Relaxed structures: F-43m TiNiSn(110) on Cmcm MgTi2O5(001)

3 cells of TiNiSn(110) on 4 of MgTi2O5(001), with [1-1-2] along [100]; the film is strained by +3.4% and −4.9% in the plane and +0.9% along its normal. The learned potential PET-MAD placed the film on the substrate, for up to three pairs of terminations. DFT then relaxed up to 6 Å on each side of the interface, with the rest of the substrate held and the rest of the film rigid, and the same atoms of each slab alone.

The strained slab of F-43m TiNiSn(110) alone (33 Ni, 33 Sn and 33 Ti atoms), relaxed in r2SCAN+rVV10:
99
Lattice="-7.4632 0 0 0 -9.7051 0 0 0 34.56" pbc="T T F"
Sn -5.524 -8.096 6.571
Sn -3.036 -4.861 6.571
Sn -0.548 -1.626 6.571
Ti -3.044 -9.615 6.921
Ni -0.609 -8.787 6.944
Ti -0.557 -6.38 6.921
Ni -5.585 -5.553 6.944
Ti -5.532 -3.145 6.921
Ni -3.097 -2.317 6.944
Ti -6.845 -9.485 8.839
Ti -4.358 -6.25 8.839
Ti -1.87 -3.015 8.839
Ni -4.314 -8.702 8.857
Sn -1.894 -7.942 8.932
Ni -1.826 -5.467 8.857
Sn -6.87 -4.707 8.932
Ni -6.802 -2.232 8.857
Sn -4.382 -1.472 8.932
Ti -3.099 -9.518 10.992
Ni -0.607 -8.694 10.995
Sn -5.591 -7.959 10.963
Ti -0.611 -6.283 10.992
Ni -5.583 -5.459 10.995
Sn -3.103 -4.724 10.963
Ti -5.586 -3.048 10.992
Ni -3.095 -2.224 10.995
Sn -0.616 -1.489 10.964
Ti -6.839 -9.514 13.077
Ni -4.34 -8.69 13.077
Sn -1.869 -7.951 13.078
Ti -4.351 -6.278 13.077
Ni -1.853 -5.455 13.077
Sn -6.844 -4.716 13.078
Ti -1.863 -3.043 13.077
Ni -6.828 -2.22 13.077
Sn -4.356 -1.481 13.078
Ti -3.107 -9.514 15.178
Ni -0.609 -8.69 15.178
Sn -5.6 -7.951 15.179
Ti -0.62 -6.278 15.178
Ni -5.584 -5.455 15.178
Sn -3.112 -4.716 15.179
Ti -5.595 -3.043 15.178
Ni -3.096 -2.22 15.178
Sn -0.625 -1.481 15.179
Ti -6.839 -9.514 17.28
Ni -4.34 -8.69 17.279
Sn -1.869 -7.951 17.28
Ti -4.351 -6.278 17.28
Ni -1.853 -5.455 17.279
Sn -6.844 -4.716 17.28
Ti -1.863 -3.043 17.28
Ni -6.828 -2.22 17.279
Sn -4.356 -1.481 17.28
Ti -3.107 -9.514 19.381
Ni -0.609 -8.69 19.38
Sn -5.6 -7.951 19.381
Ti -0.62 -6.278 19.381
Ni -5.584 -5.455 19.38
Sn -3.112 -4.716 19.381
Ti -5.595 -3.043 19.381
Ni -3.096 -2.22 19.38
Sn -0.625 -1.481 19.381
Ti -6.839 -9.514 21.482
Ni -4.34 -8.69 21.481
Sn -1.869 -7.951 21.482
Ti -4.351 -6.278 21.482
Ni -1.853 -5.455 21.481
Sn -6.844 -4.716 21.482
Ti -1.863 -3.043 21.482
Ni -6.828 -2.22 21.481
Sn -4.356 -1.481 21.482
Ti -3.112 -9.514 23.561
Ni -0.604 -8.688 23.563
Sn -5.6 -7.95 23.585
Ti -0.624 -6.279 23.561
Ni -5.579 -5.452 23.563
Sn -3.112 -4.715 23.585
Ti -5.599 -3.044 23.561
Ni -3.091 -2.217 23.563
Sn -0.625 -1.48 23.585
Sn -1.882 -7.949 25.637
Sn -6.858 -4.714 25.637
Sn -4.37 -1.479 25.637
Ti -6.827 -9.509 25.705
Ni -4.332 -8.694 25.678
Ti -4.339 -6.274 25.705
Ni -1.844 -5.458 25.678
Ti -1.852 -3.039 25.705
Ni -6.82 -2.223 25.678
Ti -3.034 -9.574 27.645
Ni -0.568 -8.754 27.633
Ti -0.546 -6.339 27.645
Ni -5.543 -5.519 27.633
Ti -5.521 -3.104 27.645
Ni -3.056 -2.283 27.633
Sn -5.554 -8.044 27.944
Sn -3.066 -4.809 27.944
Sn -0.579 -1.573 27.944

The interface (16 Mg, 33 Ni, 80 O, 33 Sn and 65 Ti atoms), relaxed in r2SCAN+rVV10:
227
Lattice="-7.4632 0 0 0 -9.7051 0 0 0 56" pbc="T T F"
O -5.598 -5.278 6.878
O -1.867 -5.278 6.878
O -3.732 -0.426 6.878
O -0.001 -0.426 6.878
O -5.597 -7.934 7.358
O -1.866 -7.934 7.358
O -3.731 -3.081 7.358
O 0 -3.081 7.358
Ti -3.733 -8.485 7.528
Ti -0.002 -8.485 7.528
Ti -5.599 -3.632 7.528
Ti -1.867 -3.632 7.528
Ti -5.599 -6.224 8.54
Ti -1.867 -6.224 8.54
Ti -3.733 -1.372 8.54
Ti -0.001 -1.372 8.54
O -3.732 -6.674 8.618
O 0 -6.674 8.618
O -5.598 -1.822 8.618
O -1.866 -1.822 8.618
O -3.733 -9.278 9.166
O -0.001 -9.278 9.166
O -5.599 -4.426 9.166
O -1.867 -4.426 9.166
Mg -3.732 -7.776 10.524
Mg 0 -7.776 10.524
O -5.597 -6.962 10.472
O -1.865 -6.962 10.472
Mg -5.598 -2.924 10.524
Mg -1.866 -2.924 10.524
O -3.731 -2.109 10.472
O 0 -2.109 10.472
O -3.732 -9.249 11.848
O 0 -9.249 11.848
O -5.597 -4.396 11.848
O -1.866 -4.396 11.848
Ti -5.597 -6.145 12.314
Ti -1.866 -6.145 12.314
Ti -3.732 -1.293 12.314
Ti 0 -1.293 12.314
O -3.732 -6.661 12.358
O 0 -6.661 12.358
O -5.597 -1.808 12.358
O -1.866 -1.808 12.358
Ti -3.732 -8.412 13.647
Ti 0 -8.412 13.647
O -5.597 -7.897 13.603
O -1.866 -7.897 13.603
Ti -5.597 -3.56 13.647
Ti -1.866 -3.56 13.647
O -3.732 -3.044 13.603
O 0 -3.044 13.603
O -5.597 -5.309 14.113
O -1.866 -5.309 14.113
O -3.732 -0.456 14.113
O 0 -0.456 14.113
O -3.732 -7.589 15.473
O 0 -7.589 15.473
Mg -5.597 -6.76 15.473
Mg -1.866 -6.76 15.473
O -5.597 -2.737 15.473
O -1.866 -2.737 15.473
Mg -3.732 -1.907 15.473
Mg 0 -1.907 15.473
O -5.597 -5.309 16.833
O -1.866 -5.309 16.833
O -3.732 -0.456 16.833
O 0 -0.456 16.833
Ti -3.732 -8.412 17.299
Ti 0 -8.412 17.299
O -5.597 -7.897 17.343
O -1.866 -7.897 17.343
Ti -5.597 -3.56 17.299
Ti -1.866 -3.56 17.299
O -3.732 -3.044 17.343
O 0 -3.044 17.343
O -3.732 -6.661 18.588
O 0 -6.661 18.588
Ti -5.597 -6.145 18.632
Ti -1.866 -6.145 18.632
O -5.597 -1.808 18.588
O -1.866 -1.808 18.588
Ti -3.732 -1.293 18.632
Ti 0 -1.293 18.632
O -3.732 -9.249 19.097
O 0 -9.249 19.097
O -5.597 -4.396 19.097
O -1.866 -4.396 19.097
Mg -3.751 -7.766 20.428
O -5.618 -6.959 20.45
Mg -7.461 -7.807 20.476
O -1.864 -6.96 20.473
Mg -1.836 -2.953 20.468
Mg -5.615 -2.938 20.452
O -7.459 -2.092 20.459
O -3.726 -2.121 20.473
O -3.773 -9.271 21.78
O -7.452 -9.246 21.842
O -5.61 -4.405 21.769
O -1.835 -4.41 21.858
O -3.752 -6.639 22.286
Ti -1.877 -6.165 22.307
Ti -5.616 -6.084 22.288
O -5.591 -1.803 22.339
O -1.854 -1.772 22.302
Ti -3.709 -1.371 22.282
Ti 0 -1.242 22.309
O -0.018 -6.681 22.38
Ti -3.773 -8.466 23.427
O -3.659 -3.015 23.53
Ti -1.835 -3.596 23.633
O -0.044 -3.031 23.582
Ti -0.022 -8.357 23.735
O -5.541 -7.897 23.68
O -1.986 -7.863 23.655
Ti -5.61 -3.478 23.654
O -5.623 -5.257 24.071
O -1.883 -5.308 24.134
O -3.677 -0.423 24.111
O -0.052 -0.437 24.157
O -5.557 -2.592 25.208
O -0.042 -7.47 25.302
Mg -5.748 -6.642 25.407
Mg -7.415 -1.943 25.436
Mg -3.699 -1.949 25.356
Mg -1.896 -6.734 25.475
O -1.843 -2.847 25.642
O -3.884 -6.903 25.98
Ti -1.625 -3.231 27.543
Ti -3.933 -6.576 27.785
Sn -6.635 -4.95 27.885
Sn -1.614 -8.297 27.975
Ni -6.781 -2.41 28.003
Ni -4.141 -8.916 28.111
Ni -1.661 -5.681 28.052
Sn -4.271 -1.712 28.082
Ti -6.649 -0.047 28.144
Ti -0.455 -6.459 30.045
Sn -2.979 -4.884 30.033
Ti -2.957 -9.687 30.106
Ni -0.393 -8.927 30.117
Sn -5.424 -8.083 30.099
Ni -5.433 -5.625 30.082
Ti -5.469 -3.263 30.08
Ni -2.965 -2.41 30.109
Sn -0.55 -1.733 30.067
Ni -4.186 -8.886 32.186
Sn -1.708 -8.144 32.178
Ti -4.183 -6.455 32.162
Ni -1.713 -5.648 32.161
Sn -6.705 -4.923 32.177
Ti -1.725 -3.245 32.172
Ni -6.692 -2.424 32.173
Sn -4.22 -1.682 32.183
Ti -6.676 -0.014 32.167
Ni -0.461 -8.886 34.27
Sn -5.453 -8.148 34.271
Ti -0.472 -6.475 34.271
Ni -5.437 -5.651 34.27
Sn -2.965 -4.912 34.271
Ti -5.448 -3.24 34.271
Ni -2.949 -2.416 34.27
Sn -0.477 -1.677 34.271
Ti -2.96 -0.005 34.271
Ni -4.193 -8.886 36.371
Sn -1.721 -8.148 36.372
Ti -4.204 -6.475 36.372
Ni -1.705 -5.651 36.371
Sn -6.697 -4.912 36.372
Ti -1.716 -3.24 36.372
Ni -6.681 -2.416 36.371
Sn -4.209 -1.677 36.372
Ti -6.692 -0.005 36.372
Ni -0.461 -8.886 38.473
Sn -5.453 -8.148 38.473
Ti -0.472 -6.475 38.473
Ni -5.437 -5.651 38.473
Sn -2.965 -4.912 38.473
Ti -5.448 -3.24 38.473
Ni -2.949 -2.416 38.473
Sn -0.477 -1.677 38.473
Ti -2.96 -0.005 38.473
Ni -4.193 -8.886 40.574
Sn -1.721 -8.148 40.575
Ti -4.204 -6.475 40.575
Ni -1.705 -5.651 40.574
Sn -6.697 -4.912 40.575
Ti -1.716 -3.24 40.575
Ni -6.681 -2.416 40.574
Sn -4.209 -1.677 40.575
Ti -6.692 -0.005 40.575
Ni -0.461 -8.886 42.675
Sn -5.453 -8.148 42.676
Ti -0.472 -6.475 42.676
Ni -5.437 -5.651 42.675
Sn -2.965 -4.912 42.676
Ti -5.448 -3.24 42.676
Ni -2.949 -2.416 42.675
Sn -0.477 -1.677 42.676
Ti -2.96 -0.005 42.676
Ni -4.188 -8.884 44.756
Sn -1.721 -8.146 44.778
Ti -4.208 -6.476 44.754
Ni -1.7 -5.649 44.756
Sn -6.697 -4.911 44.778
Ti -1.72 -3.241 44.754
Ni -6.676 -2.414 44.756
Sn -4.209 -1.676 44.778
Ti -6.696 -0.006 44.754
Sn -5.466 -8.146 46.83
Sn -2.979 -4.911 46.83
Sn -0.491 -1.676 46.83
Ni -0.453 -8.89 46.872
Ti -0.46 -6.471 46.899
Ni -5.428 -5.655 46.872
Ti -5.436 -3.236 46.899
Ni -2.941 -2.42 46.872
Ti -2.948 -0.001 46.899
Ni -4.152 -8.95 48.826
Ti -4.13 -6.536 48.838
Ni -1.664 -5.715 48.826
Ti -1.642 -3.301 48.838
Ni -6.64 -2.48 48.826
Ti -6.618 -0.066 48.838
Sn -1.675 -8.24 49.138
Sn -6.651 -5.005 49.138
Sn -4.163 -1.77 49.138
